Relaxed structures from a DFT study of atomic H adsorbed on Ni/Si-terminated NiSi(111) precovered with 0.6 iPr-dad per nm²

They can include metastable forms and reference structures, such as a clean host or a free molecule. Learned potentials proposed many of the starting structures, and made any amorphous part.

A slab (C8H17N2Ni56Si64), relaxed in rev-vdW-DF2 with the first 68 atoms held:
147
Lattice="12.7812 0 0 -2.3901 12.0786 0 0 0 25" pbc="T T F"
Si 12.391 1.375 6
Si 5.402 4.395 6
Si 11.195 7.415 6
Si 4.207 10.434 6
Ni 7.761 0.351 6.214
Ni 0.773 3.371 6.214
Ni 6.566 6.391 6.214
Ni -0.422 9.41 6.214
Si 2.795 2.331 6.349
Si 8.588 5.351 6.349
Si 1.6 8.37 6.349
Si 7.393 11.39 6.349
Si 8.068 2.721 6.425
Si 1.08 5.741 6.425
Si 6.873 8.76 6.425
Si -0.115 11.78 6.425
Ni 10.09 1.681 6.56
Ni 3.102 4.701 6.56
Ni 8.895 7.721 6.56
Ni 1.907 10.74 6.56
Si 5.46 0.657 6.774
Si 11.253 3.677 6.774
Si 4.265 6.697 6.774
Si 10.058 9.716 6.774
Ni 4.741 2.824 7.511
Ni 10.534 5.844 7.511
Ni 3.546 8.863 7.511
Ni 9.339 11.883 7.511
Ni 1.213 1.257 7.78
Ni 7.007 4.277 7.78
Ni 0.018 7.296 7.78
Ni 5.811 10.316 7.78
Si 7.483 0.404 8.517
Si 0.494 3.424 8.517
Si 6.288 6.443 8.517
Si -0.701 9.463 8.517
Ni 8.646 2.4 8.731
Ni 1.658 5.42 8.731
Ni 7.451 8.439 8.731
Ni 0.463 11.459 8.731
Si 10.668 1.36 8.866
Si 3.16 1.75 8.942
Si 3.68 4.379 8.866
Si 8.953 4.77 8.942
Si 9.473 7.399 8.866
Si 1.965 7.789 8.942
Si 2.485 10.419 8.866
Si 7.758 10.809 8.942
Ni 5.182 0.71 9.077
Ni 10.975 3.73 9.077
Ni 3.987 6.749 9.077
Ni 9.78 9.769 9.077
Si 6.345 2.706 9.291
Si -0.643 5.725 9.291
Si 5.15 8.745 9.291
Si -1.838 11.765 9.291
Ni -0.167 1.853 10.028
Ni 5.627 4.873 10.028
Ni -1.362 7.892 10.028
Ni 4.432 10.912 10.028
Ni 9.087 0.286 10.296
Ni 2.099 3.305 10.296
Ni 7.892 6.325 10.296
Ni 0.903 9.345 10.296
Si 8.368 2.453 11.033
Si 1.38 5.472 11.033
Si 7.173 8.492 11.033
Si 0.185 11.512 11.033
Ni 3.728 1.42 11.229
Ni 9.522 4.439 11.234
Ni 2.535 7.49 11.259
Ni 8.333 10.5 11.253
Si 5.754 0.372 11.42
Si 11.538 3.378 11.415
Si 4.542 6.403 11.411
Si 10.334 9.435 11.417
Si 2.847 9.853 11.45
Si 11.039 0.762 11.46
Si 4.032 3.787 11.495
Si 9.82 6.812 11.451
Ni 6.059 2.736 11.576
Ni -0.931 5.751 11.579
Ni 4.861 8.788 11.581
Ni -2.11 11.791 11.579
Si 0.256 7.742 11.734
Si 1.443 1.74 11.776
Si 7.23 4.74 11.795
Si 6.052 10.773 11.757
Ni 0.692 3.913 12.541
Ni 6.484 6.916 12.523
Ni 7.696 0.884 12.583
Ni -0.566 9.963 12.678
Ni 9.944 2.302 12.821
Ni 1.743 11.389 12.843
Ni 2.957 5.357 12.857
Ni 8.738 8.342 12.858
Si 3.392 1.375 13.625
Si 9.176 4.329 13.632
Si 7.999 10.433 13.644
Ni 11.556 0.428 13.685
Ni 4.523 3.47 13.724
Ni 10.287 6.431 13.666
Si 2.239 7.394 13.672
Ni 3.3 9.485 13.667
Ni -0.107 7.507 13.894
Si 5.249 8.366 13.941
Ni 5.634 10.633 13.915
Ni 1.064 1.722 13.964
Si 6.474 2.354 13.951
Si 11.857 2.8 14.024
Ni 6.84 4.625 13.992
Si -0.618 5.264 13.981
Si 4.914 5.854 14.021
Si 10.717 8.693 13.988
Si -1.54 11.586 14.015
Si 3.71 11.874 13.956
Si 8.081 6.532 14.222
Si 1.082 9.546 14.204
Si 9.306 0.544 14.261
Si 2.31 3.589 14.252
N 10.746 9.352 15.61
H 9.046 0.858 15.713
C -1.505 10.675 15.849
H 2.97 10.055 16.035
N 0.901 10.155 15.965
H 9.755 7.692 16.31
H 8.118 9.566 16.388
C -0.166 10.781 16.405
H -2.197 11.3 16.436
C 10.075 8.665 16.731
H 4.67 0.302 16.772
C 2.161 10.203 16.773
H 2.03 8.067 17.177
C 8.821 9.395 17.218
H -0.022 11.491 17.229
H -0.859 7.812 17.497
C 2.402 11.536 17.468
C 2.175 9.01 17.726
H 9.06 10.368 17.676
H 3.439 11.552 17.834
C 11.052 8.373 17.869
H 8.308 8.788 17.979
H 3.145 8.962 18.241
H -1.373 9.306 18.338
H 1.746 11.69 18.339
H 1.38 9.1 18.482
H 10.558 7.777 18.651

A slab (C8H17N2Ni56Si64), relaxed in rev-vdW-DF2 with the first 68 atoms held:
147
Lattice="12.7812 0 0 -2.3901 12.0786 0 0 0 25" pbc="T T F"
Si 12.391 1.375 6
Si 5.402 4.395 6
Si 11.195 7.415 6
Si 4.207 10.434 6
Ni 7.761 0.351 6.214
Ni 0.773 3.371 6.214
Ni 6.566 6.391 6.214
Ni -0.422 9.41 6.214
Si 2.795 2.331 6.349
Si 8.588 5.351 6.349
Si 1.6 8.37 6.349
Si 7.393 11.39 6.349
Si 8.068 2.721 6.425
Si 1.08 5.741 6.425
Si 6.873 8.76 6.425
Si -0.115 11.78 6.425
Ni 10.09 1.681 6.56
Ni 3.102 4.701 6.56
Ni 8.895 7.721 6.56
Ni 1.907 10.74 6.56
Si 5.46 0.657 6.774
Si 11.253 3.677 6.774
Si 4.265 6.697 6.774
Si 10.058 9.716 6.774
Ni 4.741 2.824 7.511
Ni 10.534 5.844 7.511
Ni 3.546 8.863 7.511
Ni 9.339 11.883 7.511
Ni 1.213 1.257 7.78
Ni 7.007 4.277 7.78
Ni 0.018 7.296 7.78
Ni 5.811 10.316 7.78
Si 7.483 0.404 8.517
Si 0.494 3.424 8.517
Si 6.288 6.443 8.517
Si -0.701 9.463 8.517
Ni 8.646 2.4 8.731
Ni 1.658 5.42 8.731
Ni 7.451 8.439 8.731
Ni 0.463 11.459 8.731
Si 10.668 1.36 8.866
Si 3.16 1.75 8.942
Si 3.68 4.379 8.866
Si 8.953 4.77 8.942
Si 9.473 7.399 8.866
Si 1.965 7.789 8.942
Si 2.485 10.419 8.866
Si 7.758 10.809 8.942
Ni 5.182 0.71 9.077
Ni 10.975 3.73 9.077
Ni 3.987 6.749 9.077
Ni 9.78 9.769 9.077
Si 6.345 2.706 9.291
Si -0.643 5.725 9.291
Si 5.15 8.745 9.291
Si -1.838 11.765 9.291
Ni -0.167 1.853 10.028
Ni 5.627 4.873 10.028
Ni -1.362 7.892 10.028
Ni 4.432 10.912 10.028
Ni 9.087 0.286 10.296
Ni 2.099 3.305 10.296
Ni 7.892 6.325 10.296
Ni 0.903 9.345 10.296
Si 8.368 2.453 11.033
Si 1.38 5.472 11.033
Si 7.173 8.492 11.033
Si 0.185 11.512 11.033
Ni 9.532 4.438 11.218
Ni 2.53 7.459 11.232
Ni 3.733 1.45 11.261
Ni 8.325 10.504 11.283
Si 5.744 0.365 11.424
Si 11.029 0.785 11.414
Si 11.543 3.399 11.411
Si 4.549 6.408 11.406
Si 10.328 9.406 11.422
Si 4.049 3.805 11.454
Si 9.828 6.791 11.497
Si 2.833 9.833 11.483
Ni 6.066 2.742 11.585
Ni -0.919 5.752 11.576
Ni 4.856 8.779 11.572
Ni -2.125 11.787 11.581
Si 1.453 1.702 11.734
Si 7.252 4.74 11.79
Si 0.243 7.776 11.777
Si 6.031 10.773 11.761
Ni 6.498 6.917 12.533
Ni -0.51 9.944 12.53
Ni 7.679 0.88 12.575
Ni 0.641 3.919 12.675
Ni 9.948 2.297 12.819
Ni 2.943 5.347 12.843
Ni 8.735 8.342 12.865
Ni 1.752 11.388 12.852
Ni 11.475 0.376 13.619
Si 9.232 4.354 13.616
Si 2.179 7.402 13.627
Si 3.46 1.358 13.675
Ni 4.517 3.453 13.673
Ni 10.362 6.462 13.728
Ni 3.304 9.494 13.709
Si 7.94 10.39 13.676
Ni 1.101 1.462 13.896
Si 5.232 8.352 13.934
Ni 5.613 10.623 13.926
Si 6.491 2.365 13.957
Si 11.912 2.632 13.972
Ni 6.85 4.63 13.974
Si -0.336 5.536 14.016
Si 4.912 5.844 13.957
Ni -0.141 7.753 13.967
Si 10.669 8.851 14.037
Si -1.82 11.301 13.973
Si 3.702 11.877 14.011
Si 9.265 0.548 14.248
Si 2.293 3.5 14.2
Si 8.119 6.514 14.238
Si 1.1 9.623 14.247
N 11.985 3.277 15.599
H 8.971 0.853 15.695
C -0.289 4.609 15.841
H 4.188 4.032 16.021
N 2.118 4.11 15.961
H 11.048 1.594 16.311
H 9.373 3.448 16.41
C 1.048 4.734 16.398
H -0.991 5.222 16.43
C 11.347 2.573 16.729
C 3.38 4.17 16.763
H 3.476 6.349 16.768
H 3.275 2.032 17.164
C 10.085 3.277 17.232
H 1.186 5.451 17.216
H 0.441 1.762 17.474
C 3.611 5.503 17.461
C 3.414 2.975 17.713
H 10.314 4.248 17.7
H 4.649 5.53 17.822
C -0.437 2.302 17.855
H 9.586 2.654 17.989
H 4.389 2.936 18.221
H -0.098 3.241 18.323
H 2.956 5.648 18.334
H 2.624 3.054 18.476
H 11.871 1.694 18.641

A slab (C8H17N2Ni56Si64), relaxed in rev-vdW-DF2 with the first 68 atoms held:
147
Lattice="12.7812 0 0 -2.3901 12.0786 0 0 0 25" pbc="T T F"
Si 12.391 1.375 6
Si 5.402 4.395 6
Si 11.195 7.415 6
Si 4.207 10.434 6
Ni 7.761 0.351 6.214
Ni 0.773 3.371 6.214
Ni 6.566 6.391 6.214
Ni -0.422 9.41 6.214
Si 2.795 2.331 6.349
Si 8.588 5.351 6.349
Si 1.6 8.37 6.349
Si 7.393 11.39 6.349
Si 8.068 2.721 6.425
Si 1.08 5.741 6.425
Si 6.873 8.76 6.425
Si -0.115 11.78 6.425
Ni 10.09 1.681 6.56
Ni 3.102 4.701 6.56
Ni 8.895 7.721 6.56
Ni 1.907 10.74 6.56
Si 5.46 0.657 6.774
Si 11.253 3.677 6.774
Si 4.265 6.697 6.774
Si 10.058 9.716 6.774
Ni 4.741 2.824 7.511
Ni 10.534 5.844 7.511
Ni 3.546 8.863 7.511
Ni 9.339 11.883 7.511
Ni 1.213 1.257 7.78
Ni 7.007 4.277 7.78
Ni 0.018 7.296 7.78
Ni 5.811 10.316 7.78
Si 7.483 0.404 8.517
Si 0.494 3.424 8.517
Si 6.288 6.443 8.517
Si -0.701 9.463 8.517
Ni 8.646 2.4 8.731
Ni 1.658 5.42 8.731
Ni 7.451 8.439 8.731
Ni 0.463 11.459 8.731
Si 10.668 1.36 8.866
Si 3.16 1.75 8.942
Si 3.68 4.379 8.866
Si 8.953 4.77 8.942
Si 9.473 7.399 8.866
Si 1.965 7.789 8.942
Si 2.485 10.419 8.866
Si 7.758 10.809 8.942
Ni 5.182 0.71 9.077
Ni 10.975 3.73 9.077
Ni 3.987 6.749 9.077
Ni 9.78 9.769 9.077
Si 6.345 2.706 9.291
Si -0.643 5.725 9.291
Si 5.15 8.745 9.291
Si -1.838 11.765 9.291
Ni -0.167 1.853 10.028
Ni 5.627 4.873 10.028
Ni -1.362 7.892 10.028
Ni 4.432 10.912 10.028
Ni 9.087 0.286 10.296
Ni 2.099 3.305 10.296
Ni 7.892 6.325 10.296
Ni 0.903 9.345 10.296
Si 8.368 2.453 11.033
Si 1.38 5.472 11.033
Si 7.173 8.492 11.033
Si 0.185 11.512 11.033
Ni 3.729 1.42 11.23
Ni 9.523 4.439 11.235
Ni 2.535 7.489 11.258
Ni 8.333 10.499 11.254
Si 5.754 0.371 11.42
Si 11.538 3.377 11.415
Si 4.541 6.402 11.411
Si 9.821 6.812 11.45
Si 10.334 9.435 11.417
Si 2.848 9.852 11.449
Si 11.04 0.761 11.461
Si 4.032 3.786 11.494
Ni 6.059 2.736 11.576
Ni -0.931 5.75 11.579
Ni 4.862 8.787 11.581
Ni -2.11 11.79 11.579
Si 0.256 7.741 11.733
Si 1.444 1.739 11.776
Si 7.231 4.739 11.794
Si 6.052 10.773 11.757
Ni 0.692 3.911 12.541
Ni 6.484 6.915 12.523
Ni 7.696 0.883 12.582
Ni -0.565 9.962 12.677
Ni 9.944 2.3 12.821
Ni 1.743 11.387 12.843
Ni 2.957 5.354 12.856
Ni 8.738 8.339 12.857
Si 3.392 1.373 13.625
Si 9.175 4.326 13.632
Si 7.999 10.43 13.647
Ni 11.557 0.424 13.686
Ni 4.522 3.468 13.723
Ni 10.286 6.427 13.663
Si 2.241 7.393 13.672
Ni 3.301 9.483 13.667
Ni -0.106 7.501 13.892
Si 5.249 8.364 13.941
Ni 5.634 10.631 13.915
Ni 1.064 1.717 13.964
Si 6.473 2.351 13.951
Si 11.857 2.796 14.023
Ni 6.839 4.622 13.992
Si -0.619 5.259 13.981
Si 4.914 5.852 14.02
Si 10.719 8.688 13.983
Si -1.541 11.58 14.019
Si 3.71 11.872 13.955
Si 8.08 6.529 14.22
Si 1.082 9.541 14.203
Si 9.306 0.541 14.261
Si 2.309 3.586 14.252
N 10.755 9.337 15.608
H 9.046 0.856 15.713
C -1.503 10.662 15.851
H 2.972 10.048 16.031
N 0.903 10.146 15.966
H 9.782 7.664 16.299
H 8.141 9.535 16.42
C -0.164 10.772 16.408
H -2.198 11.283 16.44
C 10.103 8.633 16.729
H 4.674 0.287 16.789
C 2.164 10.188 16.772
H 2.033 8.049 17.159
C 8.852 9.351 17.24
H -0.021 11.48 17.233
H -0.819 7.775 17.458
C 2.406 11.516 17.478
C 2.181 8.987 17.715
H 9.094 10.315 17.714
C 11.096 8.329 17.85
H 3.442 11.528 17.845
H 8.348 8.728 17.995
H 3.153 8.934 18.226
H -1.324 9.256 18.326
H 1.749 11.663 18.35
H 1.389 9.071 18.475
H 10.614 7.722 18.631

A slab (C8H17N2Ni56Si64), relaxed in rev-vdW-DF2 with the first 68 atoms held:
147
Lattice="12.7812 0 0 -2.3901 12.0786 0 0 0 25" pbc="T T F"
Si 12.391 1.375 6
Si 5.402 4.395 6
Si 11.195 7.415 6
Si 4.207 10.434 6
Ni 7.761 0.351 6.214
Ni 0.773 3.371 6.214
Ni 6.566 6.391 6.214
Ni -0.422 9.41 6.214
Si 2.795 2.331 6.349
Si 8.588 5.351 6.349
Si 1.6 8.37 6.349
Si 7.393 11.39 6.349
Si 8.068 2.721 6.425
Si 1.08 5.741 6.425
Si 6.873 8.76 6.425
Si -0.115 11.78 6.425
Ni 10.09 1.681 6.56
Ni 3.102 4.701 6.56
Ni 8.895 7.721 6.56
Ni 1.907 10.74 6.56
Si 5.46 0.657 6.774
Si 11.253 3.677 6.774
Si 4.265 6.697 6.774
Si 10.058 9.716 6.774
Ni 4.741 2.824 7.511
Ni 10.534 5.844 7.511
Ni 3.546 8.863 7.511
Ni 9.339 11.883 7.511
Ni 1.213 1.257 7.78
Ni 7.007 4.277 7.78
Ni 0.018 7.296 7.78
Ni 5.811 10.316 7.78
Si 7.483 0.404 8.517
Si 0.494 3.424 8.517
Si 6.288 6.443 8.517
Si -0.701 9.463 8.517
Ni 8.646 2.4 8.731
Ni 1.658 5.42 8.731
Ni 7.451 8.439 8.731
Ni 0.463 11.459 8.731
Si 10.668 1.36 8.866
Si 3.16 1.75 8.942
Si 3.68 4.379 8.866
Si 8.953 4.77 8.942
Si 9.473 7.399 8.866
Si 1.965 7.789 8.942
Si 2.485 10.419 8.866
Si 7.758 10.809 8.942
Ni 5.182 0.71 9.077
Ni 10.975 3.73 9.077
Ni 3.987 6.749 9.077
Ni 9.78 9.769 9.077
Si 6.345 2.706 9.291
Si -0.643 5.725 9.291
Si 5.15 8.745 9.291
Si -1.838 11.765 9.291
Ni -0.167 1.853 10.028
Ni 5.627 4.873 10.028
Ni -1.362 7.892 10.028
Ni 4.432 10.912 10.028
Ni 9.087 0.286 10.296
Ni 2.099 3.305 10.296
Ni 7.892 6.325 10.296
Ni 0.903 9.345 10.296
Si 8.368 2.453 11.033
Si 1.38 5.472 11.033
Si 7.173 8.492 11.033
Si 0.185 11.512 11.033
Ni 3.734 1.42 11.237
Ni 2.544 7.46 11.215
Ni 9.524 4.469 11.257
Ni 8.321 10.501 11.271
Si 5.746 0.348 11.434
Si 11.54 3.397 11.409
Si 4.037 3.784 11.445
Si 4.544 6.41 11.409
Si 10.338 9.431 11.412
Si 11.027 0.786 11.46
Si 9.832 6.834 11.459
Si 2.844 9.81 11.485
Ni 6.066 2.723 11.582
Ni -0.93 5.772 11.58
Ni 4.874 8.768 11.576
Ni -2.131 11.801 11.575
Si 7.244 4.721 11.735
Si 1.441 1.724 11.791
Si 0.264 7.762 11.787
Si 6.035 10.786 11.752
Ni 0.693 3.904 12.54
Ni -0.493 9.941 12.535
Ni 7.681 0.893 12.579
Ni 6.425 6.934 12.674
Ni 9.95 2.345 12.821
Ni 2.95 5.303 12.843
Ni 8.73 8.383 12.855
Ni 1.751 11.347 12.851
Si 3.385 1.308 13.632
Si 2.245 7.376 13.609
Ni 11.492 0.449 13.68
Ni 4.503 3.403 13.66
Si 9.241 4.378 13.67
Ni 10.298 6.48 13.676
Ni 3.369 9.473 13.716
Si 7.945 10.457 13.665
Ni 6.89 4.502 13.898
Si -0.528 5.366 13.947
Ni 5.638 10.758 13.922
Si -1.748 11.394 13.933
Ni 1.041 1.59 13.983
Si 6.399 2.263 13.993
Si 11.888 2.821 14.011
Si 4.919 5.667 13.978
Ni -0.144 7.64 13.968
Si 5.445 8.545 14.011
Si 10.705 8.871 13.965
Si 3.675 11.867 14.032
Si 2.294 3.498 14.23
Si 8.078 6.532 14.204
Si 1.128 9.527 14.237
Si 9.277 0.642 14.275
N 4.97 6.311 15.606
H 9.023 0.992 15.721
C 5.487 7.641 15.845
N 7.896 7.139 15.966
H 9.966 7.059 16.031
H 4.006 4.638 16.31
H 2.334 6.482 16.368
C 6.825 7.757 16.406
H 4.788 8.259 16.431
C 4.306 5.618 16.728
C 9.156 7.194 16.772
H 9.255 9.373 16.787
H 9.044 5.054 17.161
C 3.036 6.329 17.202
H 6.961 8.465 17.233
H 6.164 4.803 17.509
C 9.386 8.524 17.477
C 9.184 5.994 17.716
H 3.254 7.309 17.655
H 10.423 8.547 17.842
C 5.282 5.35 17.873
H 2.53 5.717 17.964
H 10.157 5.95 18.227
H 5.619 6.291 18.339
H 8.729 8.665 18.349
H 8.391 6.072 18.476
H 4.794 4.75 18.655

A slab (C8H16N2Ni56Si64), relaxed in rev-vdW-DF2 with the first 68 atoms held:
146
Lattice="12.7812 0 0 -2.3901 12.0786 0 0 0 25" pbc="T T F"
Si 12.391 1.375 6
Si 5.402 4.395 6
Si 11.195 7.415 6
Si 4.207 10.434 6
Ni 7.761 0.351 6.214
Ni 0.773 3.371 6.214
Ni 6.566 6.391 6.214
Ni -0.422 9.41 6.214
Si 2.795 2.331 6.349
Si 8.588 5.351 6.349
Si 1.6 8.37 6.349
Si 7.393 11.39 6.349
Si 8.068 2.721 6.425
Si 1.08 5.741 6.425
Si 6.873 8.76 6.425
Si -0.115 11.78 6.425
Ni 10.09 1.681 6.56
Ni 3.102 4.701 6.56
Ni 8.895 7.721 6.56
Ni 1.907 10.74 6.56
Si 5.46 0.657 6.774
Si 11.253 3.677 6.774
Si 4.265 6.697 6.774
Si 10.058 9.716 6.774
Ni 4.741 2.824 7.511
Ni 10.534 5.844 7.511
Ni 3.546 8.863 7.511
Ni 9.339 11.883 7.511
Ni 1.213 1.257 7.78
Ni 7.007 4.277 7.78
Ni 0.018 7.296 7.78
Ni 5.811 10.316 7.78
Si 7.483 0.404 8.517
Si 0.494 3.424 8.517
Si 6.288 6.443 8.517
Si -0.701 9.463 8.517
Ni 8.646 2.4 8.731
Ni 1.658 5.42 8.731
Ni 7.451 8.439 8.731
Ni 0.463 11.459 8.731
Si 10.668 1.36 8.866
Si 3.16 1.75 8.942
Si 3.68 4.379 8.866
Si 8.953 4.77 8.942
Si 9.473 7.399 8.866
Si 1.965 7.789 8.942
Si 2.485 10.419 8.866
Si 7.758 10.809 8.942
Ni 5.182 0.71 9.077
Ni 10.975 3.73 9.077
Ni 3.987 6.749 9.077
Ni 9.78 9.769 9.077
Si 6.345 2.706 9.291
Si -0.643 5.725 9.291
Si 5.15 8.745 9.291
Si -1.838 11.765 9.291
Ni -0.167 1.853 10.028
Ni 5.627 4.873 10.028
Ni -1.362 7.892 10.028
Ni 4.432 10.912 10.028
Ni 9.087 0.286 10.296
Ni 2.099 3.305 10.296
Ni 7.892 6.325 10.296
Ni 0.903 9.345 10.296
Si 8.368 2.453 11.033
Si 1.38 5.472 11.033
Si 7.173 8.492 11.033
Si 0.185 11.512 11.033
Ni 9.533 4.439 11.213
Ni 2.531 7.459 11.229
Ni 8.328 10.479 11.234
Ni 3.731 1.45 11.258
Si 5.739 0.366 11.412
Si 11.021 0.767 11.443
Si 11.537 3.394 11.41
Si 4.552 6.411 11.407
Si 10.335 9.407 11.417
Si 4.044 3.811 11.453
Si 9.833 6.786 11.49
Si 2.833 9.83 11.491
Ni 6.059 2.749 11.581
Ni -0.917 5.751 11.576
Ni 4.857 8.78 11.57
Ni -2.124 11.784 11.578
Si 1.452 1.701 11.734
Si 7.253 4.742 11.788
Si 0.246 7.776 11.778
Si 6.036 10.781 11.793
Ni 7.678 0.882 12.533
Ni 6.497 6.925 12.54
Ni -0.507 9.947 12.535
Ni 0.633 3.924 12.678
Ni 9.941 2.287 12.845
Ni 2.944 5.353 12.843
Ni 8.742 8.329 12.851
Ni 1.761 11.397 12.856
Si 9.239 4.364 13.608
Si 2.194 7.417 13.626
Si 7.982 10.37 13.633
Ni 11.486 0.387 13.658
Si 3.453 1.366 13.673
Ni 4.507 3.464 13.673
Ni 10.364 6.467 13.726
Ni 3.318 9.518 13.722
Ni 1.1 1.466 13.896
Si 6.46 2.35 13.948
Si 5.251 8.38 13.937
Si 11.918 2.647 13.978
Ni 6.848 4.622 13.969
Si -0.342 5.54 14.023
Si 4.912 5.853 13.962
Ni -0.132 7.758 13.969
Si 10.671 8.852 14.029
Ni 5.641 10.656 13.988
Si -1.808 11.304 13.981
Si 3.716 11.9 14.023
Si 9.28 0.484 14.224
Si 2.285 3.508 14.203
Si 8.118 6.511 14.242
Si 1.108 9.631 14.25
N 11.96 3.289 15.606
C -0.303 4.616 15.852
H 4.175 4.029 16.027
N 2.105 4.112 15.965
H 10.997 1.613 16.303
H 9.323 3.456 16.366
C 1.036 4.732 16.407
H -1 5.233 16.442
C 11.296 2.592 16.725
C 3.366 4.163 16.769
H 3.468 6.342 16.788
H 3.253 2.023 17.155
C 10.024 3.3 17.2
H 1.176 5.443 17.231
H 0.372 1.774 17.504
C 3.599 5.492 17.476
C 3.395 2.962 17.711
H 10.242 4.279 17.656
H 4.637 5.513 17.839
C 12.27 2.32 17.869
H 9.518 2.686 17.96
H 4.368 2.915 18.22
H -0.175 3.259 18.34
H 2.944 5.633 18.35
H 2.603 3.04 18.473
H 11.782 1.716 18.649
